Relaxed structures from a DFT study of C at the Σ5 (210)[001] symmetric tilt grain boundary in fcc Cu

They can include metastable forms and reference structures, such as a clean host or a free molecule. Learned potentials proposed many of the starting structures, and made any amorphous part.

A slab (CCu180), relaxed in r2SCAN with the first 30 atoms held:
181
Lattice="10.727 0 0 3.5757 7.9954 0 0 0 36.25" pbc="T T F"
Cu 2.678 0.809 16.051
Cu 6.254 0.809 16.051
Cu 9.829 0.809 16.051
Cu 4.466 4.806 16.051
Cu 8.042 4.806 16.051
Cu 11.617 4.806 16.051
Cu 4.466 2.399 16.594
Cu 8.042 2.399 16.594
Cu 11.617 2.399 16.594
Cu 6.254 6.396 16.594
Cu 9.829 6.396 16.594
Cu 13.405 6.396 16.594
Cu 2.678 3.949 17.728
Cu 6.254 3.949 17.728
Cu 9.829 3.949 17.728
Cu 4.466 7.947 17.728
Cu 8.042 7.947 17.728
Cu 11.617 7.947 17.728
Cu 4.466 2.401 18.861
Cu 8.042 2.401 18.861
Cu 11.617 2.401 18.861
Cu 6.254 6.399 18.861
Cu 9.829 6.399 18.861
Cu 13.405 6.399 18.861
Cu 2.678 0.811 19.405
Cu 6.254 0.811 19.405
Cu 9.829 0.811 19.405
Cu 4.466 4.809 19.405
Cu 8.042 4.809 19.405
Cu 11.617 4.809 19.405
Cu 0.887 1.621 6.488
Cu 4.463 1.622 6.49
Cu 8.039 1.622 6.488
Cu 2.675 5.62 6.49
Cu 6.25 5.619 6.489
Cu 9.827 5.619 6.489
Cu 2.675 3.203 7.163
Cu 6.251 3.203 7.162
Cu 9.826 3.203 7.162
Cu 4.463 7.201 7.163
Cu 8.038 7.201 7.162
Cu 11.615 7.201 7.163
Cu 2.675 0.787 7.911
Cu 6.251 0.788 7.911
Cu 9.826 0.787 7.911
Cu 4.463 4.785 7.913
Cu 8.039 4.785 7.911
Cu 11.614 4.785 7.912
Cu 4.463 2.421 8.766
Cu 8.039 2.421 8.766
Cu 11.614 2.421 8.766
Cu 6.251 6.419 8.766
Cu 9.827 6.419 8.765
Cu 13.402 6.419 8.767
Cu 0.888 0.017 9.561
Cu 4.464 0.017 9.558
Cu 8.039 0.017 9.56
Cu 2.675 4.014 9.56
Cu 6.252 4.015 9.559
Cu 9.827 4.015 9.559
Cu 2.676 1.606 10.349
Cu 6.253 1.606 10.349
Cu 9.828 1.606 10.349
Cu 8.041 5.604 10.35
Cu 4.465 5.604 10.351
Cu 11.615 5.604 10.35
Cu 4.465 3.206 11.156
Cu 8.041 3.205 11.157
Cu 11.616 3.205 11.156
Cu 6.253 7.203 11.157
Cu 9.829 7.203 11.157
Cu 13.404 7.204 11.158
Cu 0.889 0.811 11.953
Cu 4.465 0.811 11.951
Cu 8.04 0.811 11.953
Cu 2.677 4.809 11.952
Cu 6.253 4.809 11.952
Cu 9.828 4.808 11.952
Cu 2.676 2.416 12.756
Cu 6.253 2.417 12.756
Cu 9.828 2.416 12.755
Cu 4.465 6.415 12.757
Cu 8.041 6.414 12.757
Cu 11.616 6.414 12.757
Cu 2.677 0.017 13.563
Cu 6.253 0.017 13.564
Cu 9.828 0.017 13.565
Cu 4.465 4.014 13.563
Cu 8.04 4.015 13.563
Cu 11.616 4.014 13.563
Cu 0.889 1.601 14.328
Cu 4.465 1.601 14.326
Cu 8.041 1.601 14.328
Cu 2.677 5.599 14.327
Cu 6.253 5.599 14.326
Cu 9.829 5.598 14.327
Cu 2.678 3.24 15.162
Cu 6.254 3.241 15.161
Cu 9.83 3.24 15.16
Cu 4.466 7.238 15.163
Cu 8.042 7.239 15.163
Cu 11.617 7.238 15.164
Cu 2.677 3.24 20.293
Cu 6.255 3.242 20.293
Cu 9.83 3.244 20.289
Cu 4.465 7.24 20.293
Cu 8.042 7.239 20.294
Cu 11.618 7.239 20.294
Cu 0.889 1.602 21.132
Cu 4.467 1.602 21.133
Cu 8.042 1.602 21.134
Cu 2.676 5.599 21.129
Cu 6.252 5.6 21.132
Cu 9.832 5.6 21.131
Cu 2.678 0.02 21.884
Cu 6.253 0.018 21.885
Cu 9.828 0.019 21.891
Cu 4.464 4.016 21.883
Cu 8.042 4.017 21.891
Cu 11.616 4.014 21.891
Cu 2.676 2.417 22.703
Cu 6.254 2.417 22.703
Cu 9.828 2.418 22.697
Cu 4.459 6.415 22.699
Cu 8.042 6.416 22.698
Cu 11.62 6.417 22.703
Cu 0.889 0.811 23.508
Cu 4.465 0.811 23.511
Cu 8.039 0.808 23.513
Cu 2.676 4.808 23.506
Cu 6.251 4.808 23.504
Cu 9.831 4.808 23.506
Cu 4.462 3.211 24.288
Cu 8.042 3.207 24.299
Cu 11.615 3.207 24.303
Cu 6.248 7.208 24.281
Cu 9.83 7.205 24.286
Cu 13.405 7.21 24.302
Cu 2.673 1.605 25.108
Cu 6.255 1.604 25.107
Cu 9.826 1.605 25.103
Cu 4.463 5.611 25.1
Cu 8.036 5.608 25.092
Cu 11.619 5.61 25.099
Cu 0.888 0.012 25.911
Cu 4.463 0.002 25.901
Cu 8.038 0.002 25.92
Cu 2.679 4.009 25.903
Cu 6.249 4.001 25.893
Cu 9.825 4.005 25.905
Cu 4.465 2.411 26.683
Cu 8.027 2.411 26.707
Cu 11.625 2.418 26.708
Cu 6.248 6.417 26.68
Cu 9.825 6.414 26.684
Cu 13.405 6.43 26.703
Cu 2.678 0.817 27.502
Cu 6.244 0.812 27.504
Cu 9.828 0.83 27.508
Cu 4.471 4.819 27.477
Cu 8.029 4.823 27.473
Cu 11.615 4.827 27.475
Cu 2.696 3.18 28.33
Cu 6.23 3.185 28.329
Cu 9.827 3.245 28.346
Cu 8.027 7.181 28.32
Cu 4.479 7.167 28.35
Cu 11.605 7.159 28.365
Cu 4.46 1.613 29.096
Cu 2.693 5.569 29.073
Cu 6.253 5.597 29.085
Cu 9.805 5.627 29.076
Cu 0.964 1.608 29.187
Cu 7.958 1.596 29.183
C 9.823 1.726 29.518
Cu 4.471 4.027 29.775
Cu 8.001 4.048 29.772
Cu 11.644 4.072 29.77
Cu 6.294 7.989 29.786
Cu 9.771 7.993 29.786
Cu 13.408 7.879 29.858

A slab (CCu180), relaxed in r2SCAN with the first 30 atoms held:
181
Lattice="10.727 0 0 3.5757 7.9954 0 0 0 36.25" pbc="T T F"
Cu 2.678 0.809 16.051
Cu 6.254 0.809 16.051
Cu 9.829 0.809 16.051
Cu 4.466 4.806 16.051
Cu 8.042 4.806 16.051
Cu 11.617 4.806 16.051
Cu 4.466 2.399 16.594
Cu 8.042 2.399 16.594
Cu 11.617 2.399 16.594
Cu 6.254 6.396 16.594
Cu 9.829 6.396 16.594
Cu 13.405 6.396 16.594
Cu 2.678 3.949 17.728
Cu 6.254 3.949 17.728
Cu 9.829 3.949 17.728
Cu 4.466 7.947 17.728
Cu 8.042 7.947 17.728
Cu 11.617 7.947 17.728
Cu 4.466 2.401 18.861
Cu 8.042 2.401 18.861
Cu 11.617 2.401 18.861
Cu 6.254 6.399 18.861
Cu 9.829 6.399 18.861
Cu 13.405 6.399 18.861
Cu 2.678 0.811 19.405
Cu 6.254 0.811 19.405
Cu 9.829 0.811 19.405
Cu 4.466 4.809 19.405
Cu 8.042 4.809 19.405
Cu 11.617 4.809 19.405
Cu 4.11 1.449 6.435
Cu 1.24 1.462 6.436
Cu 6.243 5.763 6.406
Cu 8.032 1.686 6.477
Cu 9.851 5.608 6.482
Cu 2.661 5.689 6.486
C 6.262 7.857 6.458
Cu 6.139 3.208 7.086
Cu 9.951 3.16 7.098
Cu 8.037 7.168 7.141
Cu 2.675 3.306 7.179
Cu 4.484 7.196 7.157
Cu 11.595 7.258 7.156
Cu 8.02 4.726 7.823
Cu 6.194 0.828 7.853
Cu 9.871 0.807 7.851
Cu 4.473 4.813 7.908
Cu 11.619 4.823 7.923
Cu 2.679 0.777 8.217
Cu 4.456 2.432 8.745
Cu 8.043 2.422 8.722
Cu 9.818 6.432 8.741
Cu 11.625 2.428 8.752
Cu 6.267 6.363 8.83
Cu 13.399 6.441 8.761
Cu 8.034 0.035 9.534
Cu 6.258 3.999 9.525
Cu 9.824 4.014 9.52
Cu 0.847 0.008 9.602
Cu 4.511 0.011 9.598
Cu 2.675 4.022 9.572
Cu 6.264 1.618 10.336
Cu 9.816 1.613 10.334
Cu 8.063 5.593 10.335
Cu 11.607 5.609 10.341
Cu 2.679 1.645 10.442
Cu 4.455 5.599 10.355
Cu 8.046 3.206 11.132
Cu 4.481 3.214 11.157
Cu 11.598 3.213 11.159
Cu 6.259 7.217 11.173
Cu 9.845 7.206 11.158
Cu 13.383 7.204 11.164
Cu 8.039 0.814 11.949
Cu 6.264 4.816 11.928
Cu 9.826 4.807 11.943
Cu 0.875 0.817 11.964
Cu 4.484 0.821 11.963
Cu 2.671 4.805 11.956
Cu 2.679 2.433 12.79
Cu 6.264 2.425 12.756
Cu 9.819 2.418 12.755
Cu 4.463 6.417 12.753
Cu 8.049 6.418 12.75
Cu 11.613 6.41 12.756
Cu 2.679 0.025 13.571
Cu 6.259 0.018 13.569
Cu 9.823 0.016 13.57
Cu 4.476 4.023 13.56
Cu 8.04 4.017 13.556
Cu 11.61 4.015 13.566
Cu 0.884 1.604 14.328
Cu 4.474 1.608 14.327
Cu 8.04 1.603 14.329
Cu 2.677 5.597 14.326
Cu 6.258 5.607 14.315
Cu 9.827 5.599 14.326
Cu 2.68 3.247 15.172
Cu 6.257 3.247 15.167
Cu 9.826 3.242 15.163
Cu 4.466 7.237 15.163
Cu 8.043 7.241 15.163
Cu 11.617 7.236 15.165
Cu 2.678 3.24 20.296
Cu 6.254 3.24 20.295
Cu 9.829 3.241 20.294
Cu 4.465 7.238 20.295
Cu 8.042 7.238 20.295
Cu 11.617 7.238 20.294
Cu 0.89 1.602 21.133
Cu 4.465 1.603 21.133
Cu 8.041 1.602 21.133
Cu 2.678 5.599 21.131
Cu 6.253 5.6 21.132
Cu 9.829 5.6 21.133
Cu 2.677 0.018 21.883
Cu 6.252 0.019 21.886
Cu 9.828 0.018 21.885
Cu 4.465 4.016 21.885
Cu 8.04 4.016 21.886
Cu 11.615 4.016 21.886
Cu 2.675 2.417 22.705
Cu 6.251 2.417 22.704
Cu 9.827 2.417 22.704
Cu 4.463 6.415 22.703
Cu 8.04 6.415 22.703
Cu 11.615 6.415 22.702
Cu 0.888 0.81 23.508
Cu 4.463 0.81 23.507
Cu 8.039 0.81 23.507
Cu 2.675 4.808 23.506
Cu 6.251 4.808 23.506
Cu 9.826 4.808 23.507
Cu 4.463 3.211 24.291
Cu 8.039 3.21 24.292
Cu 11.615 3.211 24.292
Cu 6.251 7.209 24.29
Cu 9.827 7.208 24.292
Cu 13.403 7.209 24.292
Cu 2.675 1.607 25.105
Cu 6.251 1.607 25.104
Cu 9.826 1.607 25.104
Cu 4.463 5.605 25.103
Cu 8.038 5.605 25.103
Cu 11.614 5.605 25.103
Cu 0.887 0.004 25.905
Cu 4.462 0.004 25.905
Cu 8.038 0.004 25.904
Cu 2.675 4.002 25.904
Cu 6.25 4.002 25.904
Cu 9.826 4.002 25.904
Cu 4.461 2.416 26.694
Cu 8.037 2.417 26.694
Cu 11.613 2.416 26.694
Cu 6.249 6.415 26.693
Cu 9.824 6.414 26.693
Cu 13.401 6.415 26.694
Cu 2.673 0.821 27.49
Cu 6.249 0.821 27.489
Cu 9.825 0.821 27.489
Cu 4.461 4.819 27.489
Cu 8.036 4.819 27.489
Cu 11.612 4.819 27.489
Cu 2.672 3.186 28.343
Cu 6.248 3.186 28.342
Cu 9.824 3.186 28.343
Cu 4.461 7.184 28.343
Cu 8.036 7.184 28.343
Cu 11.612 7.184 28.343
Cu 0.885 1.605 29.089
Cu 4.46 1.605 29.088
Cu 8.036 1.605 29.088
Cu 2.673 5.602 29.088
Cu 6.249 5.603 29.087
Cu 9.823 5.603 29.088
Cu 2.673 0.024 29.767
Cu 6.248 0.023 29.765
Cu 9.824 0.023 29.766
Cu 4.461 4.021 29.766
Cu 8.036 4.021 29.766
Cu 11.611 4.021 29.766

A slab (CCu179), relaxed in r2SCAN with the first 30 atoms held:
180
Lattice="10.727 0 0 3.5757 7.9954 0 0 0 36.25" pbc="T T F"
Cu 2.678 0.809 16.051
Cu 6.254 0.809 16.051
Cu 9.829 0.809 16.051
Cu 4.466 4.806 16.051
Cu 8.042 4.806 16.051
Cu 11.617 4.806 16.051
Cu 4.466 2.399 16.594
Cu 8.042 2.399 16.594
Cu 11.617 2.399 16.594
Cu 6.254 6.396 16.594
Cu 9.829 6.396 16.594
Cu 13.405 6.396 16.594
Cu 2.678 3.949 17.728
Cu 6.254 3.949 17.728
Cu 9.829 3.949 17.728
Cu 4.466 7.947 17.728
Cu 8.042 7.947 17.728
Cu 11.617 7.947 17.728
Cu 4.466 2.401 18.861
Cu 8.042 2.401 18.861
Cu 11.617 2.401 18.861
Cu 6.254 6.399 18.861
Cu 9.829 6.399 18.861
Cu 13.405 6.399 18.861
Cu 2.678 0.811 19.405
Cu 6.254 0.811 19.405
Cu 9.829 0.811 19.405
Cu 4.466 4.809 19.405
Cu 8.042 4.809 19.405
Cu 11.617 4.809 19.405
Cu 0.888 1.621 6.488
Cu 4.463 1.621 6.488
Cu 8.039 1.621 6.489
Cu 2.676 5.619 6.489
Cu 6.251 5.619 6.488
Cu 9.826 5.619 6.488
Cu 2.676 3.203 7.161
Cu 6.251 3.203 7.162
Cu 9.827 3.203 7.161
Cu 4.464 7.201 7.162
Cu 8.039 7.201 7.162
Cu 11.614 7.201 7.162
Cu 2.676 0.787 7.911
Cu 6.251 0.787 7.911
Cu 9.827 0.787 7.91
Cu 4.463 4.785 7.911
Cu 8.039 4.785 7.91
Cu 11.615 4.785 7.911
Cu 4.463 2.421 8.766
Cu 8.039 2.421 8.766
Cu 11.615 2.421 8.765
Cu 6.252 6.419 8.766
Cu 9.827 6.419 8.766
Cu 13.403 6.419 8.766
Cu 0.888 0.017 9.559
Cu 4.464 0.017 9.559
Cu 8.04 0.017 9.559
Cu 2.676 4.015 9.559
Cu 6.252 4.015 9.559
Cu 9.827 4.015 9.559
Cu 2.677 1.606 10.349
Cu 6.253 1.606 10.349
Cu 9.828 1.606 10.349
Cu 4.465 5.604 10.349
Cu 8.04 5.604 10.349
Cu 11.616 5.604 10.35
Cu 4.465 3.205 11.157
Cu 8.041 3.206 11.156
Cu 11.616 3.206 11.156
Cu 6.253 7.203 11.157
Cu 9.829 7.204 11.157
Cu 13.405 7.203 11.157
Cu 0.889 0.811 11.951
Cu 4.465 0.811 11.952
Cu 8.041 0.811 11.952
Cu 2.677 4.809 11.952
Cu 6.253 4.809 11.951
Cu 9.828 4.809 11.951
Cu 2.677 2.417 12.755
Cu 6.253 2.417 12.756
Cu 9.828 2.417 12.756
Cu 4.465 6.414 12.756
Cu 8.04 6.414 12.755
Cu 11.616 6.414 12.756
Cu 2.677 0.017 13.564
Cu 6.253 0.018 13.564
Cu 9.829 0.017 13.564
Cu 4.465 4.015 13.563
Cu 8.041 4.015 13.563
Cu 11.616 4.015 13.563
Cu 0.89 1.601 14.327
Cu 4.465 1.602 14.326
Cu 8.041 1.601 14.327
Cu 2.678 5.599 14.326
Cu 6.253 5.6 14.326
Cu 9.828 5.6 14.326
Cu 2.678 3.241 15.162
Cu 6.254 3.241 15.162
Cu 9.83 3.241 15.162
Cu 4.466 7.238 15.162
Cu 8.041 7.239 15.161
Cu 11.617 7.238 15.163
Cu 2.68 3.243 20.29
Cu 6.253 3.241 20.29
Cu 9.829 3.241 20.293
Cu 4.466 7.24 20.293
Cu 8.041 7.238 20.292
Cu 11.617 7.24 20.292
Cu 0.892 1.601 21.135
Cu 4.464 1.601 21.134
Cu 8.041 1.602 21.132
Cu 2.678 5.601 21.132
Cu 6.253 5.601 21.135
Cu 9.83 5.6 21.131
Cu 2.678 0.016 21.888
Cu 6.251 0.017 21.886
Cu 9.83 0.017 21.887
Cu 4.467 4.016 21.885
Cu 8.037 4.016 21.884
Cu 11.618 4.016 21.88
Cu 2.679 2.418 22.699
Cu 6.25 2.416 22.7
Cu 9.83 2.416 22.7
Cu 4.468 6.413 22.701
Cu 8.038 6.413 22.702
Cu 11.616 6.415 22.703
Cu 0.894 0.806 23.511
Cu 4.462 0.806 23.512
Cu 8.037 0.808 23.503
Cu 2.681 4.803 23.501
Cu 6.253 4.805 23.513
Cu 9.823 4.806 23.501
Cu 4.468 3.211 24.289
Cu 8.038 3.208 24.287
Cu 11.614 3.21 24.283
Cu 6.251 7.2 24.305
Cu 9.822 7.203 24.295
Cu 13.409 7.203 24.294
Cu 2.678 1.608 25.102
Cu 6.249 1.611 25.1
Cu 9.827 1.604 25.095
Cu 4.469 5.601 25.11
Cu 8.034 5.604 25.108
Cu 11.615 5.6 25.093
Cu 0.881 0.004 25.912
Cu 4.471 0.01 25.913
Cu 8.039 0.006 25.887
Cu 2.678 4.002 25.892
Cu 6.253 4.012 25.916
Cu 9.823 4.003 25.891
Cu 4.466 2.425 26.69
Cu 8.038 2.422 26.682
Cu 11.613 2.418 26.676
Cu 6.257 6.425 26.733
Cu 9.828 6.41 26.692
Cu 13.396 6.404 26.694
Cu 6.267 0.821 27.485
Cu 9.812 0.812 27.483
Cu 2.674 0.863 27.536
Cu 4.449 4.809 27.499
Cu 8.058 4.804 27.504
Cu 11.607 4.813 27.475
Cu 2.656 3.204 28.319
Cu 9.841 3.192 28.322
Cu 11.613 7.185 28.297
Cu 6.256 3.182 28.375
Cu 4.386 7.176 28.431
Cu 8.114 7.194 28.429
C 6.248 7.317 28.655
Cu 0.843 1.608 29.07
Cu 4.493 1.62 29.07
Cu 8.056 1.644 29.072
Cu 2.626 5.595 29.103
Cu 9.87 5.604 29.101
Cu 6.258 5.508 29.185
Cu 9.719 0.033 29.788
Cu 6.361 0.054 29.783
Cu 4.413 3.998 29.777
Cu 8.094 4.008 29.793
Cu 11.611 3.993 29.776
